Relaxed crystal structures

In4S5 (C2/m), relaxed in r2SCAN:
{"group": "C2/m", "cell": {"a": 20.491, "b": 3.854, "c": 12.919, "beta": 120.9}, "sites": [["In", "4i", 0.2302, 0, 0.2838], ["In", "2a", 0, 0, 0], ["In", "2c", 0, 0, 0.5], ["In", "4i", 0.3379, 0, 0.1006], ["In", "4i", 0.4532, 0, 0.6931], ["S", "4i", 0.0729, 0, 0.8893], ["S", "4i", 0.1119, 0, 0.4484], ["S", "4i", 0.2415, 0, 0.8725], ["S", "4i", 0.4128, 0, 0.8451], ["S", "4i", 0.4346, 0, 0.3432]]}
